Relaxed structures: W3B2

One point defect at a time was put into W3B2: B vacancy; W vacancy (4-fold site); W vacancy (6-fold site). The perfect cell has 30 atoms. Its lattice was held, and the atoms relaxed.

W3B2 (P4/mbm), relaxed in r2SCAN+SOC:
{"group": "P4/mbm", "cell": {"a": 6.029, "c": 3.155}, "sites": [["B", "4g", 0.1173, 0.3827, 0], ["W", "2a", 0, 0, 0], ["W", "4h", 0.1691, 0.6691, 0.5]]}

A neutral B vacancy in W3B2 (P4/mbm), 30-atom cell, relaxed in r2SCAN:
{"group": "Amm2", "cell": {"a": 9.465, "b": 8.529, "c": 8.529}, "sites": [["B", "2a", 0, 0, 0.1164], ["B", "4c", 0.3291, 0, 0.8833], ["B", "4c", 0.3332, 0, 0.1164], ["B", "4d", 0, 0.1178, 0.5009], ["B", "8f", 0.3322, 0.1166, 0.5009], ["W", "2b", 0.5, 0, 0.3298], ["W", "2b", 0.5, 0, 0.6719], ["W", "4c", 0.1651, 0, 0.6692], ["W", "4c", 0.1661, 0, 0.3284], ["W", "4d", 0, 0.2497, 0.7504], ["W", "4e", 0.5, 0.1704, 0.9997], ["W", "8f", 0.1649, 0.1703, 0.9998], ["W", "8f", 0.332, 0.2497, 0.2502]]}

A neutral B vacancy in W3B2 (P4/mbm), 30-atom cell, relaxed in PBEsol:
{"group": "Amm2", "cell": {"a": 9.422, "b": 8.508, "c": 8.508}, "sites": [["B", "2a", 0, 0, 0.1173], ["B", "4c", 0.3293, 0, 0.8822], ["B", "4c", 0.3331, 0, 0.1173], ["B", "4d", 0, 0.1189, 0.5009], ["B", "8f", 0.3321, 0.1176, 0.501], ["W", "2b", 0.5, 0, 0.3304], ["W", "2b", 0.5, 0, 0.6715], ["W", "4c", 0.1647, 0, 0.6693], ["W", "4c", 0.1661, 0, 0.3289], ["W", "4d", 0, 0.2499, 0.7503], ["W", "4e", 0.5, 0.1699, 0.9996], ["W", "8f", 0.1646, 0.1695, 0.9995], ["W", "8f", 0.3319, 0.2497, 0.2501]]}

A neutral B vacancy in W3B2 (P4/mbm), 30-atom cell, relaxed in r2SCAN+SOC:
{"group": "Amm2", "cell": {"a": 9.465, "b": 8.526, "c": 8.526}, "sites": [["B", "2a", 0, 0, 0.1162], ["B", "4c", 0.3292, 0, 0.8831], ["B", "4c", 0.3332, 0, 0.1165], ["B", "4d", 0, 0.1179, 0.5009], ["B", "8f", 0.3322, 0.1167, 0.5009], ["W", "2b", 0.5, 0, 0.3302], ["W", "2b", 0.5, 0, 0.6716], ["W", "4c", 0.165, 0, 0.6692], ["W", "4c", 0.166, 0, 0.3287], ["W", "4d", 0, 0.2498, 0.7503], ["W", "4e", 0.5, 0.1701, 0.9997], ["W", "8f", 0.1648, 0.17, 0.9998], ["W", "8f", 0.332, 0.2497, 0.2502]]}

A neutral W vacancy (4-fold site) in W3B2 (P4/mbm), 30-atom cell, relaxed in r2SCAN:
{"group": "P4/m", "cell": {"a": 6.031, "c": 9.465}, "sites": [["B", "4j", 0.1116, 0.383, 0], ["B", "8l", 0.1146, 0.3879, 0.3309], ["W", "1c", 0.5, 0.5, 0], ["W", "2g", 0, 0, 0.3327], ["W", "2h", 0.5, 0.5, 0.3261], ["W", "4k", 0.1749, 0.6737, 0.5], ["W", "8l", 0.1682, 0.6794, 0.1621]]}

A neutral W vacancy (4-fold site) in W3B2 (P4/mbm), 30-atom cell, relaxed in PBEsol:
{"group": "P4/m", "cell": {"a": 6.016, "c": 9.422}, "sites": [["B", "4j", 0.1127, 0.3837, 0], ["B", "8l", 0.1152, 0.3873, 0.3307], ["W", "1c", 0.5, 0.5, 0], ["W", "2g", 0, 0, 0.333], ["W", "2h", 0.5, 0.5, 0.3259], ["W", "4k", 0.1746, 0.673, 0.5], ["W", "8l", 0.1678, 0.6798, 0.162]]}

A neutral W vacancy (4-fold site) in W3B2 (P4/mbm), 30-atom cell, relaxed in r2SCAN+SOC:
{"group": "P4/m", "cell": {"a": 6.029, "c": 9.465}, "sites": [["B", "4j", 0.1119, 0.3832, 0], ["B", "8l", 0.1146, 0.3879, 0.3309], ["W", "1c", 0.5, 0.5, 0], ["W", "2g", 0, 0, 0.333], ["W", "2h", 0.5, 0.5, 0.3259], ["W", "4k", 0.1748, 0.6732, 0.5], ["W", "8l", 0.168, 0.6794, 0.162]]}

A neutral W vacancy (6-fold site) in W3B2 (P4/mbm), 30-atom cell, relaxed in r2SCAN:
{"group": "Amm2", "cell": {"a": 9.465, "b": 8.529, "c": 8.529}, "sites": [["B", "2b", 0.5, 0, 0.1164], ["B", "2b", 0.5, 0, 0.8847], ["B", "4c", 0.1657, 0, 0.8848], ["B", "4c", 0.1678, 0, 0.1143], ["B", "4e", 0.5, 0.1157, 0.4986], ["B", "8f", 0.1613, 0.1103, 0.5027], ["W", "2a", 0, 0, 0.3248], ["W", "4c", 0.3287, 0, 0.3268], ["W", "4c", 0.3307, 0, 0.6728], ["W", "4d", 0, 0.1737, 0.001], ["W", "4e", 0.5, 0.2492, 0.7503], ["W", "8f", 0.165, 0.2468, 0.7493], ["W", "8f", 0.3321, 0.172, 0]]}

A neutral W vacancy (6-fold site) in W3B2 (P4/mbm), 30-atom cell, relaxed in PBEsol:
{"group": "Amm2", "cell": {"a": 9.422, "b": 8.508, "c": 8.508}, "sites": [["B", "2b", 0.5, 0, 0.1173], ["B", "2b", 0.5, 0, 0.8841], ["B", "4c", 0.1653, 0, 0.8837], ["B", "4c", 0.1677, 0, 0.1149], ["B", "4e", 0.5, 0.1163, 0.4986], ["B", "8f", 0.161, 0.1108, 0.5029], ["W", "2a", 0, 0, 0.325], ["W", "4c", 0.3285, 0, 0.3272], ["W", "4c", 0.3307, 0, 0.6725], ["W", "4d", 0, 0.1734, 0.0009], ["W", "4e", 0.5, 0.2493, 0.7503], ["W", "8f", 0.1646, 0.2465, 0.7493], ["W", "8f", 0.3318, 0.1718, 0]]}

A neutral W vacancy (6-fold site) in W3B2 (P4/mbm), 30-atom cell, relaxed in r2SCAN+SOC:
{"group": "Amm2", "cell": {"a": 9.465, "b": 8.526, "c": 8.526}, "sites": [["B", "2b", 0.5, 0, 0.1164], ["B", "2b", 0.5, 0, 0.8845], ["B", "4c", 0.1655, 0, 0.8846], ["B", "4c", 0.1678, 0, 0.1142], ["B", "4e", 0.5, 0.1156, 0.4986], ["B", "8f", 0.1611, 0.1103, 0.5029], ["W", "2a", 0, 0, 0.3251], ["W", "4c", 0.3286, 0, 0.3271], ["W", "4c", 0.3305, 0, 0.6725], ["W", "4d", 0, 0.1735, 0.001], ["W", "4e", 0.5, 0.2493, 0.7502], ["W", "8f", 0.165, 0.2466, 0.7493], ["W", "8f", 0.332, 0.1718, 0]]}
